Relaxed structures from a DFT study of these cases:
- HfCl4 adsorbed on a full inhibitor layer of butanal (bound by butanal → C4H7O* + ½ H2; 6.1 per nm²) on bare Co(0001)
- the reaction [C4H7O]* + HfCl4 → Cl* + [C4H7O]HfCl3* at a full inhibitor layer of butanal (bound by butanal → C4H7O* + ½ H2; 6.1 per nm²) on bare Co(0001)
- HfCl4 adsorbed on a full inhibitor layer of butanal (bound by butanal → C4H7O* + ½ H2; 6.1 per nm²), less one molecule per cell, on bare Co(0001)
- the reaction [C4H7O]* + HfCl4 → Cl* + [C4H7O]HfCl3* at a full inhibitor layer of butanal (bound by butanal → C4H7O* + ½ H2; 6.1 per nm²), less one molecule per cell, on bare Co(0001)

They can include metastable forms and reference structures, such as a clean host or a free molecule. Learned potentials proposed many of the starting structures, and made any amorphous part.

A slab (C32Co112H56O8, net moment 198.5 μB), relaxed in r2SCAN+rVV10 with the first 56 atoms held:
208
Lattice="13.0347 0 0 -6.5174 11.2884 0 0 0 25" pbc="T T F"
Co 3.724 0.537 6
Co 10.242 0.537 6
Co -0.466 1.344 6
Co 6.052 1.344 6
Co 1.862 2.15 6
Co 8.38 2.15 6
Co 4.19 2.957 6
Co 10.707 2.957 6
Co 0 3.763 6
Co 6.517 3.763 6
Co 2.328 4.569 6
Co 8.845 4.569 6
Co -1.862 5.375 6
Co 4.655 5.375 6
Co 0.465 6.182 6
Co 6.983 6.182 6
Co -3.724 6.988 6
Co 2.793 6.988 6
Co -1.397 7.794 6
Co 5.121 7.794 6
Co 0.931 8.601 6
Co 7.448 8.601 6
Co -3.259 9.407 6
Co 3.259 9.407 6
Co -0.931 10.213 6
Co 5.586 10.213 6
Co -5.121 11.02 6
Co 1.397 11.02 6
Co 5.121 0.269 8.001
Co 11.638 0.269 8.001
Co 0.931 1.075 8.001
Co 7.448 1.075 8.001
Co 3.259 1.881 8.001
Co 9.776 1.881 8.001
Co -0.931 2.688 8.001
Co 5.586 2.688 8.001
Co 1.397 3.494 8.001
Co 7.914 3.494 8.001
Co 3.724 4.3 8.001
Co 10.242 4.3 8.001
Co -0.465 5.107 8.001
Co 6.052 5.107 8.001
Co 1.862 5.913 8.001
Co 8.38 5.913 8.001
Co -2.328 6.719 8.001
Co 4.19 6.719 8.001
Co 0 7.526 8.001
Co 6.517 7.526 8.001
Co -4.19 8.332 8.001
Co 2.328 8.332 8.001
Co -1.862 9.138 8.001
Co 4.655 9.138 8.001
Co 0.466 9.945 8.001
Co 6.983 9.945 8.001
Co -3.724 10.751 8.001
Co 2.793 10.751 8.001
Co 6.049 1.352 10.033
Co 8.396 2.155 10.037
Co -0.005 3.766 10.023
Co 2.354 4.565 10.033
Co -1.86 5.36 10.04
Co 6.983 6.186 10.02
Co -1.381 7.783 10.044
Co -3.251 9.399 10.03
Co -0.908 10.207 10.037
Co 5.588 10.205 10.016
Co -5.106 11.03 10.036
Co 10.247 0.536 10.07
Co 3.736 0.553 10.072
Co -0.443 1.353 10.069
Co 1.878 2.161 10.087
Co 4.199 2.964 10.086
Co 10.725 2.967 10.087
Co 6.532 3.766 10.053
Co 8.848 4.58 10.083
Co 4.653 5.387 10.094
Co 0.453 6.176 10.063
Co -3.722 7.007 10.069
Co 2.816 7.004 10.065
Co 5.142 7.799 10.069
Co 0.94 8.589 10.066
Co 7.471 8.608 10.09
Co 3.267 9.43 10.106
Co 1.416 11.02 10.103
Co 1.838 5.894 11.905
Co -2.332 6.723 11.939
Co -1.858 9.108 11.948
Co -3.692 10.693 11.928
Co 5.137 0.224 11.964
Co 11.717 0.234 12.02
Co 0.975 1.036 12.037
Co 7.378 1.116 11.978
Co 9.737 1.891 11.97
Co 5.599 2.693 12.017
Co 7.91 3.441 12.039
Co 1.366 3.537 11.982
Co -0.495 5.059 12.035
Co 6.072 5.102 12.004
Co 8.376 5.907 12.002
Co 6.549 7.49 12.018
Co 2.328 8.303 12.015
Co 4.694 9.115 12.035
Co 6.977 9.988 11.991
Co 3.271 1.801 12.088
Co -0.936 2.632 12.074
Co 3.707 4.324 12.066
Co 10.249 4.298 12.067
Co 4.212 6.731 12.11
Co -0.027 7.496 12.061
Co -4.181 8.336 12.133
Co 0.457 9.886 12.06
Co 2.81 10.723 12.152
C 7.085 0.128 13.561
O 10.347 0.84 13.594
C 11.388 1.654 13.561
C 5.24 4.599 13.594
C 9.05 5.181 13.612
C 7.638 9.326 13.617
C 1.835 2.968 13.666
O 4.711 3.398 13.713
O 9.001 3.883 13.743
C 3.948 8.598 13.663
O 1.492 10.484 13.719
O 2.064 1.691 13.761
C -0.194 6.829 13.8
O 3.188 7.544 13.783
O 7.507 8.03 13.755
O -0.467 5.621 14.03
H 5.435 1.032 14.618
H -2.989 6.795 14.569
H 2.55 4.646 14.726
H 5.935 6.293 14.669
H 0.578 8.62 14.675
H 4.947 10.141 14.742
H -4.9 11.121 14.667
C 6.297 0.386 14.82
H -2.949 9.489 14.818
C -1.106 2.028 14.921
H -0.805 3.081 14.887
C 1.942 3.76 14.94
C 5.415 5.357 14.882
C 9.388 5.965 14.854
C 4.213 9.358 14.943
C -5.018 10.06 14.878
C 0.031 7.731 14.994
H -0.175 1.461 15.06
H 0.947 4.174 15.141
H 8.455 6.461 15.154
H 3.267 9.867 15.178
H -0.592 10.712 15.197
H 4.418 5.625 15.261
H -0.97 8.077 15.297
H 7.525 2.009 15.513
H 7.125 4.225 15.509
C -3.757 9.522 15.562
H 7.164 9.953 15.565
H -2.14 4.691 15.684
H 1.709 6.686 15.812
C 7.206 1.028 15.876
H 10.046 2.314 15.906
H 3.461 2.588 15.892
C 6.171 4.549 15.935
H 5.609 8.033 15.902
H -3.928 8.495 15.888
H 8.114 0.423 15.965
C 9.974 5.176 16.016
H 10.721 0.717 16.125
C 10.98 1.778 16.087
C 2.479 2.999 16.145
C 4.65 8.505 16.131
H 5.607 3.641 16.158
C 0.744 7.062 16.165
H 9.283 4.38 16.306
H 3.929 7.698 16.288
H 3.408 0.117 16.413
H 1.832 2.142 16.354
H 0.172 6.194 16.506
C -3.343 10.389 16.741
H -2.089 6.883 16.943
H 6.981 6.258 16.996
H 1.519 8.921 16.959
C 6.521 1.139 17.23
H 5.57 1.674 17.156
H 3.215 4.759 17.179
C 6.409 5.35 17.206
C -2.776 6.077 17.211
H -2.457 9.985 17.237
C 0.958 8.048 17.305
H 5.51 10.147 17.267
C 11.608 2.213 17.403
H -1.158 3.273 17.38
C 2.575 3.893 17.373
C 4.78 9.342 17.397
H -4.142 10.453 17.486
H 6.306 0.149 17.639
H -0.512 1.649 17.608
H -3.693 6.539 17.586
H 1.592 4.272 17.663
H 5.464 5.658 17.663
H 0.003 8.407 17.7
H 3.827 9.807 17.663
H 7.148 1.671 17.949
H 6.965 4.768 17.944
H -2.327 5.517 18.034
H 1.513 7.596 18.13
H 10.928 2.059 18.243
H 2.993 3.356 18.227
H 5.104 8.733 18.243

A slab (C32Co112H56O8, net moment 198.7 μB), relaxed in r2SCAN+rVV10 with the first 56 atoms held:
208
Lattice="13.0347 0 0 -6.5174 11.2884 0 0 0 25" pbc="T T F"
Co 3.724 0.537 6
Co 10.242 0.537 6
Co -0.466 1.344 6
Co 6.052 1.344 6
Co 1.862 2.15 6
Co 8.38 2.15 6
Co 4.19 2.957 6
Co 10.707 2.957 6
Co 0 3.763 6
Co 6.517 3.763 6
Co 2.328 4.569 6
Co 8.845 4.569 6
Co -1.862 5.375 6
Co 4.655 5.375 6
Co 0.465 6.182 6
Co 6.983 6.182 6
Co -3.724 6.988 6
Co 2.793 6.988 6
Co -1.397 7.794 6
Co 5.121 7.794 6
Co 0.931 8.601 6
Co 7.448 8.601 6
Co -3.259 9.407 6
Co 3.259 9.407 6
Co -0.931 10.213 6
Co 5.586 10.213 6
Co -5.121 11.02 6
Co 1.397 11.02 6
Co 5.121 0.269 8.001
Co 11.638 0.269 8.001
Co 0.931 1.075 8.001
Co 7.448 1.075 8.001
Co 3.259 1.881 8.001
Co 9.776 1.881 8.001
Co -0.931 2.688 8.001
Co 5.586 2.688 8.001
Co 1.397 3.494 8.001
Co 7.914 3.494 8.001
Co 3.724 4.3 8.001
Co 10.242 4.3 8.001
Co -0.465 5.107 8.001
Co 6.052 5.107 8.001
Co 1.862 5.913 8.001
Co 8.38 5.913 8.001
Co -2.328 6.719 8.001
Co 4.19 6.719 8.001
Co 0 7.526 8.001
Co 6.517 7.526 8.001
Co -4.19 8.332 8.001
Co 2.328 8.332 8.001
Co -1.862 9.138 8.001
Co 4.655 9.138 8.001
Co 0.466 9.945 8.001
Co 6.983 9.945 8.001
Co -3.724 10.751 8.001
Co 2.793 10.751 8.001
Co 10.254 0.52 10.041
Co 6.048 1.347 10.025
Co 8.392 2.155 10.015
Co 10.713 2.967 10.048
Co -0.004 3.764 10.049
Co 4.655 5.363 10.039
Co -1.387 7.777 10.011
Co -3.254 9.398 10.029
Co -0.897 10.208 10.03
Co 5.581 10.209 10.001
Co -5.111 11.035 10.031
Co 3.724 0.535 10.051
Co -0.462 1.341 10.075
Co 1.881 2.164 10.054
Co 4.203 2.955 10.083
Co 6.505 3.755 10.066
Co 2.339 4.597 10.103
Co 8.862 4.589 10.051
Co -1.847 5.393 10.079
Co 0.484 6.204 10.104
Co 6.994 6.181 10.07
Co -3.708 7.014 10.116
Co 2.806 6.989 10.067
Co 5.146 7.792 10.067
Co 0.95 8.606 10.079
Co 7.465 8.6 10.094
Co 3.267 9.415 10.091
Co 1.404 11.019 10.079
Co 5.14 0.236 11.935
Co 7.458 1.111 11.948
Co 9.769 1.867 11.924
Co 7.919 3.498 11.91
Co -1.855 9.127 11.927
Co 6.966 10.002 11.947
Co -3.705 10.706 11.948
Co 11.635 0.227 12.011
Co 0.943 1.071 11.976
Co -0.963 2.658 12.04
Co 1.357 3.502 11.986
Co -0.438 5.077 12.025
Co 6.042 5.08 12.027
Co 8.389 5.915 12.024
Co 4.274 6.647 12.01
Co -0.056 7.578 12.041
Co 2.34 8.323 12.004
Co 4.671 9.099 12.038
Co 3.349 1.804 12.053
Co 5.623 2.624 12.072
Co 3.701 4.212 12.078
Co 10.319 4.27 12.055
Co 1.856 5.89 12.138
Co -2.318 6.701 12.089
Co 6.55 7.501 12.069
Co -4.178 8.361 12.146
Co 0.452 9.92 12.079
Co 2.786 10.746 12.071
O 1.956 2.253 13.533
C 2.797 3.299 13.527
C 8.129 0.529 13.594
C -3.152 5.973 13.611
C 3.935 8.328 13.576
C -5.388 9.464 13.601
O 9.199 4.849 13.679
C 0.343 6.939 13.733
O 3.208 7.24 13.685
C -1.099 1.983 13.783
C 6.192 4.438 13.776
O 0.559 5.667 13.825
O 7.554 8.174 13.796
O 1.522 10.529 13.767
O 11.709 0.762 13.997
O 6.098 3.194 13.976
H 9.064 2.218 14.498
H -4.489 11.181 14.497
H -0.305 3.722 14.73
H 6.997 6.17 14.711
H 4.777 9.962 14.652
C 8.433 1.371 14.804
H -2.447 7.614 14.757
H 1.039 8.645 14.771
C -5.099 10.324 14.81
C 3.021 3.857 14.906
H 3.687 4.72 14.852
C -2.998 6.688 14.927
C 4.196 9.064 14.865
C -0.919 2.86 14.997
C 6.403 5.3 14.994
C 0.489 7.732 15.008
H 7.473 1.842 15.059
H -6.07 10.765 15.085
H 11.114 3.267 15.197
H 2.045 4.243 15.233
H 5.413 5.704 15.239
H -4.012 6.982 15.224
H 3.207 9.407 15.196
H -0.515 8.092 15.271
H 4.495 2.439 15.569
H 5.829 7.899 15.624
H -1.364 5.537 15.718
H -3.496 9.234 15.726
H 10.006 0.282 15.775
H 2.088 6.585 15.846
H 2.836 1.976 15.909
C 3.528 2.82 15.908
H 7.992 4.219 15.931
C 9.013 0.662 16.021
H 0.615 1.747 15.993
C -2.354 5.869 16.041
C 4.864 8.264 15.98
C -4.474 9.627 16.012
C -0.373 2.151 16.232
C 7 4.591 16.202
H 10.088 4.966 16.213
C 1.136 7.003 16.182
H 4.256 7.387 16.226
H 7.947 8.766 16.292
H 1.872 11.085 16.265
H 12.026 1.295 16.477
H 6.4 3.713 16.453
H 0.518 6.156 16.489
H 2.888 0.092 16.971
H 9.689 2.486 16.985
H 5.664 10.013 16.974
H 7.656 6.429 17.149
H 2.006 8.775 17.073
C 9.096 1.597 17.22
H 0.343 3.962 17.187
H -1.682 7.595 17.171
C 5.069 9.128 17.217
C -4.314 10.561 17.204
C 3.641 3.408 17.307
H 4.307 4.275 17.317
C -2.245 6.672 17.329
C -0.278 3.093 17.424
C 7.093 5.526 17.4
C 1.365 7.938 17.361
H 8.103 1.94 17.524
H -5.27 11.001 17.499
H 4.117 9.476 17.625
H -1.264 3.466 17.713
H 2.666 3.738 17.675
H 6.1 5.847 17.728
H -3.231 6.952 17.706
H 0.426 8.359 17.729
H 4.037 2.678 18.016
H 5.592 8.58 18.004
H 9.562 1.107 18.077
H -1.735 6.103 18.11
H -3.91 10.028 18.068
H 7.588 5.047 18.247
H 1.847 7.421 18.193
H 0.16 2.596 18.292

A slab (C32Cl4Co112H56HfO8, net moment 197.3 μB), relaxed in r2SCAN+rVV10 with the first 56 atoms held:
213
Lattice="13.0347 0 0 -6.5174 11.2884 0 0 0 30" pbc="T T F"
Co 3.724 0.537 6
Co 10.242 0.537 6
Co -0.466 1.344 6
Co 6.052 1.344 6
Co 1.862 2.15 6
Co 8.38 2.15 6
Co 4.19 2.957 6
Co 10.707 2.957 6
Co 0 3.763 6
Co 6.517 3.763 6
Co 2.328 4.569 6
Co 8.845 4.569 6
Co -1.862 5.375 6
Co 4.655 5.375 6
Co 0.465 6.182 6
Co 6.983 6.182 6
Co -3.724 6.988 6
Co 2.793 6.988 6
Co -1.397 7.794 6
Co 5.121 7.794 6
Co 0.931 8.601 6
Co 7.448 8.601 6
Co -3.259 9.407 6
Co 3.259 9.407 6
Co -0.931 10.213 6
Co 5.586 10.213 6
Co -5.121 11.02 6
Co 1.397 11.02 6
Co 5.121 0.269 8.001
Co 11.638 0.269 8.001
Co 0.931 1.075 8.001
Co 7.448 1.075 8.001
Co 3.259 1.881 8.001
Co 9.776 1.881 8.001
Co -0.931 2.688 8.001
Co 5.586 2.688 8.001
Co 1.397 3.494 8.001
Co 7.914 3.494 8.001
Co 3.724 4.3 8.001
Co 10.242 4.3 8.001
Co -0.465 5.107 8.001
Co 6.052 5.107 8.001
Co 1.862 5.913 8.001
Co 8.38 5.913 8.001
Co -2.328 6.719 8.001
Co 4.19 6.719 8.001
Co 0 7.526 8.001
Co 6.517 7.526 8.001
Co -4.19 8.332 8.001
Co 2.328 8.332 8.001
Co -1.862 9.138 8.001
Co 4.655 9.138 8.001
Co 0.466 9.945 8.001
Co 6.983 9.945 8.001
Co -3.724 10.751 8.001
Co 2.793 10.751 8.001
Co 10.237 0.51 10.049
Co 6.06 1.357 10.049
Co 1.865 2.16 10.005
Co 10.721 2.955 10.046
Co 4.645 5.381 10.014
Co 2.805 6.99 10.034
Co 5.596 10.216 10.039
Co 3.717 0.535 10.057
Co -0.478 1.341 10.051
Co 8.375 2.166 10.068
Co 4.218 2.985 10.06
Co 0.001 3.764 10.052
Co 6.537 3.784 10.102
Co 2.343 4.557 10.074
Co 8.852 4.573 10.071
Co -1.858 5.387 10.073
Co 0.459 6.185 10.056
Co 6.994 6.2 10.052
Co -3.714 6.991 10.066
Co -1.373 7.781 10.073
Co 5.136 7.804 10.083
Co 0.933 8.613 10.075
Co 7.443 8.618 10.069
Co -3.223 9.417 10.062
Co 3.269 9.414 10.059
Co -0.909 10.222 10.079
Co -5.098 10.997 10.061
Co 1.407 11.02 10.08
Co 0.933 1.057 11.891
Co 3.278 1.92 11.916
Co 9.793 1.857 11.915
Co 1.891 5.925 11.929
Co 2.341 8.349 11.945
Co -4.17 8.36 11.922
Co 11.635 0.224 12.003
Co 5.143 0.306 11.984
Co 7.481 1.042 12.035
Co 5.636 2.656 12.047
Co 1.375 3.454 11.965
Co 10.317 4.224 12.011
Co -0.456 5.08 12.001
Co 6.008 5.157 11.992
Co 8.359 5.931 12.03
Co 4.201 6.702 11.978
Co 6.552 7.539 12.029
Co -1.769 9.092 12.016
Co -0.923 2.64 12.064
Co 7.925 3.454 12.099
Co 3.715 4.308 12.113
Co -2.378 6.659 12.077
Co 0.05 7.499 12.101
Co 4.611 9.155 12.07
Co 0.454 9.919 12.076
Co 6.963 9.936 12.056
Co -3.74 10.779 12.107
Co 2.77 10.792 12.11
O 9.173 4.642 13.62
C -3.183 5.771 13.611
C 8.267 0.227 13.663
C 6.41 4.563 13.693
C 4.088 8.444 13.741
C -1.008 1.934 13.805
O 6.603 3.293 13.784
C 2.946 3.98 13.834
C 0.35 6.639 13.786
C 7.052 9.323 13.845
O 11.776 0.709 13.947
O 1.754 3.586 13.889
O -0.209 5.518 13.942
O 4.037 7.187 13.884
Cl -3.007 9.196 13.937
Cl 3.47 0.946 14.026
O 6.936 8.082 14.002
H 9.55 1.83 14.29
O 0.94 10.54 14.252
Hf -0.994 10.756 14.617
C 8.736 1.226 14.71
H 7.909 1.934 14.849
H 7.333 6.107 14.751
H 2.15 6.912 14.81
H -5.138 11.018 14.797
H -0.322 3.643 14.887
C 6.532 5.389 14.933
H -2.122 7.072 14.946
H 4.433 10.198 14.877
H 5.648 6.031 14.967
C -2.928 6.342 14.987
C 1.095 7.157 14.993
H 1.048 8.248 15.013
C 3.949 9.233 15.009
C -0.895 2.738 15.068
H 4.618 3.653 15.084
H 2.879 9.457 15.107
C -5.751 10.161 15.08
H 11.107 3.06 15.25
C 3.633 4.109 15.173
H -3.838 6.922 15.206
H 3.802 5.181 15.338
H 6.313 10.604 15.318
H 10.127 0.266 16.044
H 9.676 4.504 16.009
H -1.669 4.969 16.023
H 5.459 8.106 16.016
H -4.329 8.836 16.045
C 9.126 0.687 16.092
H 0.667 1.668 16.066
C -2.682 5.352 16.118
Cl 5.736 1.238 16.179
H 2.831 2.401 16.185
H 0.763 5.455 16.246
C 4.453 8.469 16.229
C -0.362 1.971 16.275
C 2.86 3.484 16.33
H 1.826 3.82 16.284
H 7.782 4.278 16.28
C 6.766 4.675 16.256
C 0.634 6.536 16.307
C -5.177 9.466 16.318
H 12.098 1.052 16.41
H 6.115 3.808 16.352
H -0.434 6.712 16.417
H 3.842 7.574 16.359
H 1.931 11.163 16.366
Cl -1.154 9.265 16.466
H 7.114 8.799 16.755
H 9.703 2.614 16.91
H -3.964 11.154 16.952
C 9.082 1.757 17.173
H 8.065 2.116 17.33
H 7.121 6.542 17.312
C 6.534 5.627 17.422
H 5.074 10.18 17.417
C -4.725 10.482 17.36
H 0.118 3.735 17.467
H 5.484 5.925 17.473
C -2.858 5.992 17.489
H 2.41 6.808 17.535
C 1.356 7.087 17.527
C 4.445 9.289 17.509
C -0.41 2.785 17.563
H 9.164 6.372 17.622
H -2.174 6.831 17.63
H 1.294 8.177 17.563
C 3.446 3.796 17.697
H -5.559 11.096 17.708
H 4.46 3.406 17.8
H 3.437 9.623 17.765
H -1.437 3.011 17.852
H 3.477 4.871 17.884
H 9.452 1.362 18.122
H -4.288 9.983 18.226
H -2.666 5.266 18.283
H 4.827 8.702 18.347
H 0.052 2.234 18.385
H 6.799 5.167 18.376
H 0.909 6.699 18.445
H 2.839 3.343 18.484

A slab (C32Cl4Co112H56HfO8, net moment 197.5 μB), relaxed in r2SCAN+rVV10 with the first 56 atoms held:
213
Lattice="13.0347 0 0 -6.5174 11.2884 0 0 0 30" pbc="T T F"
Co 3.724 0.537 6
Co 10.242 0.537 6
Co -0.466 1.344 6
Co 6.052 1.344 6
Co 1.862 2.15 6
Co 8.38 2.15 6
Co 4.19 2.957 6
Co 10.707 2.957 6
Co 0 3.763 6
Co 6.517 3.763 6
Co 2.328 4.569 6
Co 8.845 4.569 6
Co -1.862 5.375 6
Co 4.655 5.375 6
Co 0.465 6.182 6
Co 6.983 6.182 6
Co -3.724 6.988 6
Co 2.793 6.988 6
Co -1.397 7.794 6
Co 5.121 7.794 6
Co 0.931 8.601 6
Co 7.448 8.601 6
Co -3.259 9.407 6
Co 3.259 9.407 6
Co -0.931 10.213 6
Co 5.586 10.213 6
Co -5.121 11.02 6
Co 1.397 11.02 6
Co 5.121 0.269 8.001
Co 11.638 0.269 8.001
Co 0.931 1.075 8.001
Co 7.448 1.075 8.001
Co 3.259 1.881 8.001
Co 9.776 1.881 8.001
Co -0.931 2.688 8.001
Co 5.586 2.688 8.001
Co 1.397 3.494 8.001
Co 7.914 3.494 8.001
Co 3.724 4.3 8.001
Co 10.242 4.3 8.001
Co -0.465 5.107 8.001
Co 6.052 5.107 8.001
Co 1.862 5.913 8.001
Co 8.38 5.913 8.001
Co -2.328 6.719 8.001
Co 4.19 6.719 8.001
Co 0 7.526 8.001
Co 6.517 7.526 8.001
Co -4.19 8.332 8.001
Co 2.328 8.332 8.001
Co -1.862 9.138 8.001
Co 4.655 9.138 8.001
Co 0.466 9.945 8.001
Co 6.983 9.945 8.001
Co -3.724 10.751 8.001
Co 2.793 10.751 8.001
Co 10.255 0.548 10.048
Co 0.465 6.168 10.048
Co 6.982 6.179 10.025
Co 2.804 6.997 10.028
Co -1.404 7.789 10.023
Co 5.129 7.792 10.047
Co 0.937 8.588 10.013
Co -0.949 10.225 10.041
Co 5.591 10.217 10.036
Co 1.407 11.024 10.047
Co 3.732 0.555 10.084
Co 6.056 1.347 10.087
Co -0.465 1.36 10.061
Co 1.878 2.164 10.077
Co 8.399 2.152 10.081
Co 4.201 2.967 10.135
Co 10.73 2.963 10.052
Co 0.02 3.77 10.055
Co 6.534 3.763 10.074
Co 2.362 4.557 10.085
Co 8.87 4.564 10.059
Co -1.838 5.386 10.092
Co 4.642 5.363 10.08
Co -3.717 6.995 10.072
Co 7.44 8.617 10.075
Co -3.269 9.409 10.055
Co 3.274 9.412 10.06
Co -5.119 11.015 10.055
Co 0.937 1.063 11.936
Co 1.863 5.922 11.916
Co 0.448 9.896 11.886
Co 11.657 0.238 11.979
Co 5.179 0.259 12.03
Co 7.508 1.087 12.036
Co 3.255 1.843 12.048
Co 9.816 1.896 12.033
Co 5.627 2.674 12.034
Co 7.928 3.506 12.022
Co 10.345 4.266 12.034
Co 5.999 5.059 12.015
Co 8.33 5.928 11.977
Co 4.202 6.725 12.006
Co -0.028 7.503 11.982
Co 6.518 7.474 11.973
Co -4.2 8.341 12.007
Co 2.29 8.346 11.987
Co -1.83 9.101 11.956
Co -3.744 10.778 11.999
Co 2.81 10.756 11.992
Co -0.887 2.671 12.079
Co 1.46 3.504 12.085
Co -0.409 5.083 12.062
Co -2.369 6.662 12.071
Co 4.634 9.124 12.052
Co 6.937 9.908 12.069
Co 3.723 4.32 12.287
O 9.013 4.771 13.547
C 8.827 1.464 13.631
C -3.283 5.874 13.575
O 3.126 7.369 13.614
C 3.609 8.606 13.583
O 8.569 0.18 13.653
C 2.573 3.589 13.72
C 5.163 4.397 13.668
C -1.095 1.92 13.784
C -0.074 6.982 13.766
C 6.888 9.15 13.814
Cl -3.179 9.465 13.817
O 11.761 0.68 13.935
O 6.819 7.894 13.917
O -0.235 5.771 14.05
O 2.958 2.315 14.087
O 5.444 3.143 14.145
H 5.31 6.435 14.332
Cl -0.652 11.235 14.479
H 0.824 8.706 14.583
H -0.63 3.721 14.835
C 5.306 5.44 14.765
H 2.428 5.451 14.773
H -0.877 8.593 14.801
H 9.145 3.101 14.947
C 2.187 4.399 14.949
C -3.154 6.48 14.949
C 0.042 7.999 14.871
C 3.517 9.319 14.905
H 4.065 10.259 14.854
H -5.466 10.832 14.949
C 8.641 2.139 14.96
H -2.341 7.201 14.964
H 2.468 9.61 15.039
H 7.574 2.38 15.053
C -1.009 2.725 15.051
H 1.102 4.383 15.064
H -4.069 7.077 15.064
C 7.004 9.913 15.113
Hf 4.502 1.704 15.265
H 7.334 5.873 15.272
H 5.985 10.252 15.328
H 10.994 2.858 15.388
H 4.393 5.411 15.364
H 6.856 4.24 15.678
C 6.522 5.276 15.686
H 0.809 1.835 15.759
H 10.038 0.815 15.925
H -2.094 4.97 16.049
H 3.473 7.49 16.018
H 5.025 8.288 16.04
C -0.201 2.017 16.136
H 3.892 3.76 16.128
H 9.192 4.782 16.072
C -3.038 5.516 16.124
C 3.949 8.469 16.095
C 9.075 1.282 16.153
H 7.228 8.063 16.186
H -4.387 9.086 16.218
H 8.361 0.465 16.287
H 12.405 1.03 16.321
C 2.805 3.904 16.255
C 0.229 7.507 16.298
C 7.558 9.098 16.285
H 1.268 7.202 16.447
H 2.367 2.946 16.54
H -0.38 6.614 16.465
Cl 3.054 0.346 16.591
C 6.242 5.683 17.128
H 0.414 9.524 17.091
Cl 5.714 2.249 17.242
H 0.076 3.861 17.245
H 3.217 5.801 17.232
H 5.907 6.719 17.21
H -1.209 8.875 17.178
H 9.923 2.899 17.323
C -0.154 8.609 17.281
C 9.188 2.099 17.432
C -0.157 2.811 17.434
C 2.678 4.871 17.424
C 3.577 9.123 17.417
C -3.11 6.249 17.457
H 9 6.823 17.539
H 2.494 9.211 17.514
H 3.993 10.131 17.496
H 5.474 5.046 17.567
H 1.635 5.125 17.61
H -2.281 6.947 17.58
C 7.137 9.633 17.647
H 8.237 2.561 17.694
H 7.137 5.573 17.744
H 6.065 9.512 17.802
H -5.658 10.691 17.756
H -1.116 2.78 17.951
H 0.601 2.415 18.114
H 9.5 1.472 18.271
H 3.088 4.428 18.333
H -3.077 5.544 18.291
H 0.023 8.311 18.316
H 3.943 8.543 18.267
H 7.65 9.095 18.447
